Relaxed surfaces of Y6Rh5Cu (Cmmm)

Miller indices refer to the conventional cell with roughly a = 4.9 Å, b = 14.6 Å, c = 6.9 Å. A slab's termination, or an adsorbate's site, needn't be the most stable one. Unless it was free, the lattice is the bulk crystal's, which may come from another functional.

A (010) slab (2 Cu, 10 Rh and 12 Y atoms), relaxed in r2SCAN with the first 8 atoms held:
24
Lattice="4.843 0 0 0 6.8349 0 0 0 27.4386" pbc="T T F"
Rh 0 0 12.513
Y 2.422 1.69 12.513
Cu 0 3.417 12.513
Y 2.422 5.144 12.513
Rh 2.422 3.417 14.926
Rh 2.422 0 14.952
Y 0 1.704 14.952
Y 0 5.131 14.952
Y 2.422 1.702 7.617
Y 2.422 5.133 7.617
Rh 0 0 7.886
Rh 0 3.417 7.875
Rh 2.422 0 10.028
Rh 2.422 3.417 10.039
Y 0 1.703 10.066
Y 0 5.132 10.066
Y 2.422 1.694 17.338
Y 2.422 5.141 17.338
Rh 0 0 17.408
Rh 0 3.417 17.511
Rh 2.422 0 19.534
Cu 2.422 3.417 19.595
Y 0 1.65 19.813
Y 0 5.185 19.813

A (010) slab (2 Cu, 10 Rh and 12 Y atoms), relaxed in r2SCAN:
24
Lattice="4.843 0 0 0 6.8349 0 0 0 27.4544" pbc="T T F"
Y 0 1.671 7.574
Y 0 5.164 7.574
Rh 2.422 0 7.893
Rh 2.422 3.417 7.95
Cu 0 3.417 9.941
Rh 0 0 10.021
Y 2.422 1.683 10.104
Y 2.422 5.152 10.104
Y 0 1.705 12.512
Y 0 5.13 12.512
Rh 2.422 0 12.575
Rh 2.422 3.417 12.557
Rh 0 0 14.879
Y 2.422 1.705 14.942
Rh 0 3.417 14.898
Y 2.422 5.13 14.942
Rh 2.422 0 17.433
Y 0 1.683 17.351
Y 0 5.152 17.351
Cu 2.422 3.417 17.514
Rh 0 3.417 19.505
Rh 0 0 19.562
Y 2.422 1.671 19.881
Y 2.422 5.164 19.881

A (132) slab (5 Cu, 25 Rh and 30 Y atoms), relaxed in r2SCAN:
60
Lattice="10.272 0 0 -3.4407 9.6886 0 0 0 25.0055" pbc="T T F"
Y 4.604 5.233 7.526
Y 3.307 8.453 7.525
Y 1.244 0.423 7.626
Y 5.577 2.008 7.635
Y 0.084 3.697 7.649
Y -1.208 6.852 7.649
Cu 8.529 1.251 7.797
Rh 2.833 2.834 7.913
Rh 7.437 4.377 7.879
Rh 1.779 6.085 7.938
Rh 6.137 7.664 7.912
Rh 0.525 9.264 7.902
Cu 3.97 6.868 9.899
Rh 6.3 0.405 9.978
Rh 0.547 2.014 10.018
Rh 5.13 3.639 10.036
Rh -0.589 5.253 10.044
Rh -1.739 8.47 10.034
Y 5.689 9.285 10.044
Y 3.427 1.197 10.117
Y 7.966 2.844 10.067
Y 2.297 4.451 10.107
Y 6.833 6.039 10.075
Y 1.102 7.672 10.112
Y 1.097 0.387 12.478
Rh 8.548 1.218 12.488
Y 5.734 2.013 12.506
Cu 2.845 2.826 12.503
Y -0.045 3.639 12.5
Rh 7.414 4.433 12.517
Y 4.593 5.265 12.527
Rh 1.7 6.053 12.503
Y -1.169 6.852 12.509
Rh 6.26 7.67 12.503
Y 3.418 8.488 12.497
Rh 0.549 9.287 12.502
Y 3.393 1.2 14.899
Y 7.996 2.807 14.939
Y 2.263 4.454 14.889
Y 1.147 7.668 14.893
Y 5.688 9.301 14.93
Rh 6.279 0.399 14.962
Rh 0.56 2.013 14.969
Rh 5.143 3.638 14.988
Rh -0.611 5.246 15.028
Y 6.832 6.055 14.962
Rh 3.988 6.87 14.971
Cu -1.721 8.472 15.107
Rh 8.524 1.275 17.127
Rh 2.856 2.818 17.092
Rh 1.724 6.076 17.103
Rh 6.384 7.677 17.093
Rh 0.47 9.256 17.068
Cu 7.433 4.401 17.209
Y 5.606 1.955 17.357
Y 0.112 3.644 17.371
Y 4.446 5.229 17.379
Y 3.457 8.488 17.356
Y 1.086 0.419 17.48
Y -1.058 6.888 17.48

A (100) slab (5 Cu, 25 Rh and 30 Y atoms), relaxed in r2SCAN:
60
Lattice="6.8349 0 0 0 14.5512 0 0 0 24.986" pbc="T T F"
Y 1.679 0 7.529
Y 5.156 0 7.529
Y 1.681 4.746 7.63
Y 5.154 4.746 7.63
Y 1.681 9.805 7.63
Y 5.154 9.805 7.63
Cu 3.417 7.276 7.799
Rh 3.417 2.35 7.905
Rh 0 2.41 7.891
Rh 0 7.276 7.87
Rh 0 12.142 7.891
Rh 3.417 12.201 7.905
Cu 3.417 0 9.909
Rh 0 0 10.029
Rh 0 4.825 10.027
Rh 3.417 4.872 9.994
Y 1.678 7.276 10.036
Y 5.157 7.276 10.036
Rh 0 9.726 10.027
Rh 3.417 9.679 9.994
Y 1.702 2.411 10.1
Y 5.133 2.411 10.1
Y 1.702 12.14 10.1
Y 5.133 12.14 10.1
Y 1.699 0 12.493
Y 5.136 0 12.493
Rh 0 2.434 12.493
Rh 3.417 2.428 12.493
Y 1.702 4.842 12.493
Y 5.133 4.842 12.493
Rh 0 7.276 12.493
Cu 3.417 7.276 12.493
Y 1.702 9.71 12.493
Y 5.133 9.71 12.493
Rh 0 12.117 12.493
Rh 3.417 12.123 12.493
Y 1.702 2.411 14.886
Y 5.133 2.411 14.886
Y 1.702 12.14 14.886
Y 5.133 12.14 14.886
Rh 0 0 14.957
Rh 0 4.825 14.959
Rh 3.417 4.872 14.992
Y 1.678 7.276 14.95
Y 5.157 7.276 14.95
Rh 0 9.726 14.959
Rh 3.417 9.679 14.992
Cu 3.417 0 15.077
Rh 3.417 2.35 17.081
Rh 0 2.41 17.095
Rh 0 7.276 17.116
Rh 0 12.142 17.095
Rh 3.417 12.201 17.081
Cu 3.417 7.276 17.187
Y 1.681 4.746 17.356
Y 5.154 4.746 17.356
Y 1.681 9.805 17.356
Y 5.154 9.805 17.356
Y 1.679 0 17.457
Y 5.156 0 17.457

A (111) slab (6 Cu, 30 Rh and 36 Y atoms), relaxed in r2SCAN:
72
Lattice="8.3768 0 0 2.8 15.0782 0 0 0 26.7404" pbc="T T F"
Y 8.346 1.471 8.11
Y 9.785 8.926 8.145
Cu 4.51 14.266 8.082
Y 7.269 14.061 8.428
Y 5.615 6.584 8.514
Rh 7.342 3.998 8.622
Rh 8.78 11.437 8.601
Rh 2.664 1.519 9.116
Y 3.012 11.926 9.122
Y 1.596 4.377 9.164
Rh 4.089 9.069 9.19
Rh 8.292 7.072 9.634
Rh 9.769 14.614 9.636
Y 5.419 2.271 9.661
Y 6.837 9.797 9.656
Rh 5.698 12.417 10.235
Rh 4.258 4.82 10.318
Y 2.766 7.212 10.626
Y 4.171 14.791 10.674
Rh 8.389 2.325 10.826
Rh 9.798 9.832 10.838
Cu 7.064 15.036 11.147
Y 7.07 4.929 11.153
Cu 5.642 7.541 11.217
Y 8.49 12.435 11.15
Y 2.805 2.584 11.815
Y 4.196 10.136 11.808
Rh 1.424 5.135 12.097
Rh 2.82 12.678 12.108
Y 6.925 0.31 12.369
Y 8.339 7.862 12.367
Rh 5.577 2.849 12.672
Rh 6.974 10.401 12.675
Y 4.235 5.446 13.084
Y 5.641 12.984 13.051
Rh 2.806 8.047 13.346
Rh 1.394 0.528 13.395
Y 8.342 3.128 13.657
Y 9.735 10.669 13.689
Rh 7 5.726 14.068
Rh 8.403 13.252 14.066
Y 4.238 0.713 14.373
Y 5.652 8.264 14.372
Rh 2.776 3.44 14.643
Rh 4.18 10.975 14.632
Y 1.395 5.991 14.925
Y 2.804 13.517 14.932
Cu 6.935 1.034 15.523
Y 5.507 3.646 15.587
Cu 8.313 8.617 15.593
Y 6.887 11.218 15.59
Rh 4.187 6.25 15.914
Rh 5.579 13.821 15.902
Y 1.434 1.362 16.114
Y 2.829 8.862 16.066
Rh 8.319 3.755 16.423
Rh 9.678 11.236 16.506
Rh 4.284 1.502 17.107
Y 7.157 6.303 17.079
Rh 5.607 9.039 17.104
Y 8.54 13.856 17.085
Y 2.604 4.198 17.577
Rh 1.536 7.056 17.624
Y 3.988 11.727 17.618
Rh 2.911 14.584 17.551
Rh 5.235 4.576 18.118
Rh 6.596 12.216 18.139
Y 6.962 1.99 18.227
Y 8.108 9.591 18.312
Y 4.231 7.104 18.63
Y 5.591 14.727 18.595
Cu 2.49 9.387 18.658

A (112) slab (4 Cu, 20 Rh and 24 Y atoms), relaxed in r2SCAN:
48
Lattice="7.668 0 0 -3.0588 11.4533 0 0 0 25.3596" pbc="T T F"
Y 3.397 1.707 7.776
Y 1.618 7.349 7.787
Rh 2.243 4.291 8.016
Rh 0.494 10.1 8.043
Y -0.008 2.948 8.398
Y -1.624 8.524 8.514
Cu 1.074 0.09 8.674
Rh -0.508 5.848 8.849
Y 4.623 4.596 9.236
Y 2.992 10.209 9.306
Rh 5.38 1.603 9.618
Rh 3.706 7.325 9.595
Rh 2.315 2.512 10.311
Rh 0.797 8.31 10.386
Y 1.585 5.417 10.53
Y 0.008 11.126 10.518
Cu -0.859 3.872 11.089
Rh -2.34 9.619 11.233
Y -0.003 1.022 11.306
Y -1.513 6.793 11.362
Y 4.542 2.31 12.144
Rh 3.881 5.111 12.18
Y 3.069 8.067 12.169
Rh 2.346 10.854 12.189
Rh 2.263 0.599 13.171
Y 1.54 3.386 13.19
Rh 0.728 6.342 13.18
Y 0.067 9.143 13.215
Y 6.122 4.66 13.998
Rh 6.949 1.834 14.127
Y 4.613 10.432 14.054
Cu 5.469 7.581 14.27
Y 4.601 0.327 14.842
Y 3.024 6.036 14.83
Rh 3.812 3.144 14.974
Rh 2.294 8.941 15.048
Rh -0.77 9.85 15.742
Rh 0.903 4.128 15.764
Y 1.617 1.245 16.054
Y -0.014 6.858 16.123
Rh 5.117 5.605 16.51
Cu 3.536 11.363 16.685
Y 6.233 2.929 16.845
Y 4.617 8.505 16.962
Rh 4.115 1.353 17.316
Rh 2.366 7.162 17.343
Y 2.991 4.104 17.572
Y 1.212 9.746 17.583

A (021) slab (6 Cu, 30 Rh and 36 Y atoms), relaxed in r2SCAN:
72
Lattice="9.686 0 0 -2.4215 9.9825 0 0 0 30.2445" pbc="T T F"
Cu 4.862 7.662 8.1
Y -0.001 4.828 8.182
Y 4.843 4.77 8.152
Rh 4.837 2.04 8.778
Rh 0.004 2.114 8.754
Y 2.37 8.891 8.884
Y 7.33 8.902 8.889
Rh 2.434 5.916 9.377
Rh 7.253 5.917 9.37
Y 2.421 2.845 9.627
Y 7.265 2.826 9.609
Rh 4.85 9.864 10.136
Rh 0.003 9.924 10.259
Y 0.001 7.08 10.619
Y 4.848 7.057 10.669
Rh 4.848 4.13 10.959
Rh -0.003 4.158 10.955
Y -0.012 1.176 11.387
Y 4.859 1.167 11.395
Rh 2.415 8.247 11.769
Rh 7.276 8.252 11.766
Y 2.416 5.263 12.161
Y 7.273 5.26 12.156
Cu 2.421 2.345 12.616
Cu 7.269 2.363 12.623
Y 0.002 9.388 13.083
Y 4.844 9.394 13.06
Rh 0.001 6.438 13.464
Rh 4.843 6.437 13.493
Y 0.003 3.527 13.893
Y 4.843 3.526 13.887
Rh -0.003 0.599 14.293
Rh 4.847 0.593 14.311
Y 2.423 7.612 14.669
Y 7.264 7.61 14.663
Rh 2.422 4.678 15.123
Rh 7.264 4.681 15.122
Y 2.422 1.749 15.581
Y 7.263 1.748 15.575
Rh 4.839 8.767 15.934
Rh 0.003 8.761 15.952
Y -0.003 5.832 16.351
Y 4.843 5.833 16.358
Rh -0.001 2.922 16.78
Rh 4.843 2.922 16.751
Y 2.421 9.948 17.185
Y 7.263 9.954 17.162
Cu 2.417 6.996 17.622
Cu 7.265 7.015 17.628
Y 2.413 4.1 18.089
Y 7.27 4.096 18.083
Rh 2.41 1.108 18.478
Rh 7.271 1.113 18.476
Y 4.827 8.192 18.849
Y 0.012 8.184 18.858
Rh 0.003 5.202 19.29
Rh 4.838 5.229 19.286
Y -0.001 2.279 19.625
Y 4.838 2.303 19.576
Rh 7.262 9.418 19.985
Rh 2.414 9.478 20.108
Y 2.421 6.533 20.636
Y 7.266 6.515 20.618
Rh 2.433 3.442 20.875
Rh 7.252 3.443 20.867
Y 2.356 0.457 21.355
Y 7.316 0.469 21.36
Rh -0.004 7.246 21.49
Rh 4.849 7.32 21.466
Cu 4.824 1.698 22.145
Y 0.001 4.532 22.063
Y 4.843 4.589 22.092

A (332) slab (8 Cu, 40 Rh and 48 Y atoms), relaxed in r2SCAN:
96
Lattice="7.668 0 0 -3.0588 22.4701 0 0 0 25.0992" pbc="T T F"
Y 0.134 4.861 7.581
Y 4.628 8.426 7.717
Y 1.798 12.355 7.728
Y -1.273 15.891 7.707
Y 3.055 19.922 7.719
Y 3.198 1.06 7.77
Cu -0.73 10.309 7.821
Rh 2.403 6.72 7.989
Rh 4.141 14.202 8.002
Rh 0.932 18.003 7.977
Rh -2.137 21.625 8.008
Rh 5.577 2.96 8.058
Y -0.073 1.476 8.939
Y 4.451 5.216 8.917
Y 2.963 16.467 8.876
Y 1.461 9.014 8.983
Y -1.549 12.716 8.953
Y -0.059 20.28 9.029
Rh 2.131 3.386 9.123
Rh -0.866 7.106 9.104
Rh 3.791 10.852 9.113
Cu -2.384 18.381 9.081
Rh 0.735 14.564 9.152
Rh 2.196 22.141 9.17
Cu 6.928 4.099 10.196
Rh 0.813 11.566 10.339
Rh 2.344 0.376 10.437
Rh 3.85 7.818 10.413
Rh 5.45 15.345 10.418
Rh 2.383 19.091 10.404
Y 1.544 5.964 10.51
Y 6.131 9.637 10.482
Y 3.13 13.479 10.529
Y 0.068 17.197 10.504
Y 4.628 20.968 10.522
Y 4.628 2.23 10.563
Y 1.498 2.789 11.818
Rh 3.822 4.697 11.841
Y 6.087 6.51 11.778
Rh 0.781 8.438 11.816
Y 3.024 10.272 11.792
Cu 5.406 12.178 11.833
Y 0 14.033 11.822
Rh 2.32 15.928 11.843
Y 4.568 17.741 11.781
Rh 6.906 0.948 11.897
Rh -0.775 19.66 11.851
Y 1.497 21.531 11.851
Rh 5.371 9.048 13.202
Y 0.053 10.935 13.248
Rh 2.326 12.806 13.249
Rh 3.829 1.558 13.283
Y 6.19 3.486 13.321
Rh 0.787 5.299 13.259
Y 3.111 7.207 13.281
Y 4.65 14.725 13.318
Rh -0.77 16.538 13.256
Y 1.55 18.433 13.277
Cu 3.812 20.288 13.266
Y -1.474 22.194 13.307
Y -0.019 7.766 14.536
Y 6.146 0.359 14.617
Y 3.065 4.032 14.589
Y 4.591 11.498 14.577
Y 1.482 15.269 14.596
Y -1.579 18.988 14.57
Rh 0.759 2.178 14.686
Rh 2.265 9.62 14.662
Rh -0.832 13.375 14.696
Rh 3.768 17.121 14.681
Rh 0.737 20.9 14.76
Cu 5.349 5.897 14.904
Rh -0.645 10.325 15.929
Rh 0.815 17.902 15.947
Rh 5.475 2.89 15.995
Rh 2.479 6.609 15.976
Cu 3.934 14.085 16.019
Rh -2.241 21.614 15.986
Y 3.148 0.982 16.116
Y 1.609 12.186 16.071
Y 3.099 19.75 16.146
Y 0.158 4.78 16.182
Y 4.682 8.52 16.16
Y -1.412 15.999 16.223
Rh 6.7 7.036 17.041
Rh 2.206 3.276 17.11
Rh 3.688 10.841 17.091
Rh 0.619 14.463 17.122
Rh 5.078 18.264 17.097
Y 1.411 8.936 17.329
Cu 2.281 22.157 17.278
Y -0.019 1.57 17.382
Y -1.504 12.544 17.38
Y 2.823 16.575 17.392
Y -0.248 20.111 17.371
Y 4.475 5.135 17.518

A (041) slab (8 Cu, 40 Rh and 48 Y atoms), relaxed in r2SCAN:
96
Lattice="9.686 0 0 -2.4215 15.4854 0 0 0 28.1451" pbc="T T F"
Y 2.422 2.335 7.945
Y 7.261 2.285 7.941
Cu 4.841 12.654 8.101
Y 2.336 13.933 8.537
Y 7.348 13.929 8.537
Rh 2.374 8.515 8.638
Rh 7.308 8.544 8.63
Rh -0.023 3.772 8.876
Rh 4.863 3.772 8.874
Y 4.839 9.783 8.931
Y 0.003 9.856 8.932
Y 2.422 5.806 9.243
Y 7.268 5.813 9.225
Rh 4.841 15.341 9.335
Rh 0 15.451 9.441
Rh 2.429 11.421 9.835
Rh 7.256 11.42 9.831
Y -0.014 1.398 10.169
Y 4.855 1.4 10.173
Rh 0.001 7.207 10.278
Rh 4.843 7.186 10.298
Cu 7.268 3.156 10.63
Cu 2.419 3.101 10.66
Y 0 12.788 10.718
Y 4.842 12.789 10.751
Y 2.414 8.71 11.175
Y 7.272 8.71 11.171
Y 0.004 4.578 11.514
Y 4.841 4.573 11.515
Rh 2.413 14.281 11.457
Rh 7.272 14.281 11.455
Rh -0.001 10.207 11.974
Rh 4.843 10.183 11.982
Y 2.423 0.33 12.29
Y 7.262 0.327 12.26
Rh 2.42 5.994 12.328
Rh 7.268 5.994 12.321
Y 2.417 11.709 12.802
Y 7.268 11.71 12.802
Rh -0.005 1.859 13.012
Rh 4.847 1.859 13.027
Y -0.001 7.508 13.199
Y 4.845 7.507 13.2
Rh 0 13.219 13.638
Y 2.424 3.408 13.714
Y 7.263 3.408 13.706
Rh 4.843 13.226 13.653
Cu 2.418 9.042 14.071
Cu 7.268 9.058 14.074
Y 2.423 14.693 14.439
Y 7.262 14.693 14.431
Rh 0 4.881 14.507
Rh 4.843 4.874 14.492
Y 0.001 10.593 14.946
Y 4.841 10.593 14.945
Rh 2.426 0.756 15.133
Rh 7.261 0.756 15.118
Y 2.418 6.391 15.343
Y 7.269 6.391 15.343
Rh 2.418 12.106 15.824
Rh 7.266 12.106 15.817
Y -0.001 2.285 15.855
Y 4.846 2.288 15.885
Rh 0.001 7.893 16.172
Rh 4.843 7.917 16.163
Y -0.004 13.522 16.631
Y 4.845 13.527 16.63
Rh 2.414 3.819 16.69
Rh 7.273 3.819 16.688
Y 2.414 9.391 16.974
Y 7.272 9.39 16.97
Y 0 5.312 17.428
Y 4.844 5.312 17.394
Cu 2.418 14.945 17.515
Cu 7.267 15 17.485
Rh 4.843 10.915 17.847
Rh -0.001 10.894 17.867
Y 2.435 1.217 17.976
Y 7.252 1.216 17.972
Rh 2.43 6.681 18.314
Rh 7.257 6.679 18.311
Rh 0 2.65 18.704
Rh 4.845 2.759 18.81
Y 2.418 12.288 18.92
Y 7.264 12.295 18.902
Y -0.003 8.244 19.214
Y 4.847 8.317 19.214
Rh 0.023 14.328 19.269
Rh 4.823 14.329 19.271
Rh 2.378 9.556 19.515
Rh 7.312 9.585 19.507
Y 2.338 4.171 19.608
Y 7.35 4.168 19.608
Cu 4.845 5.447 20.044
Y -0.001 0.28 20.2
Y 4.846 0.33 20.204
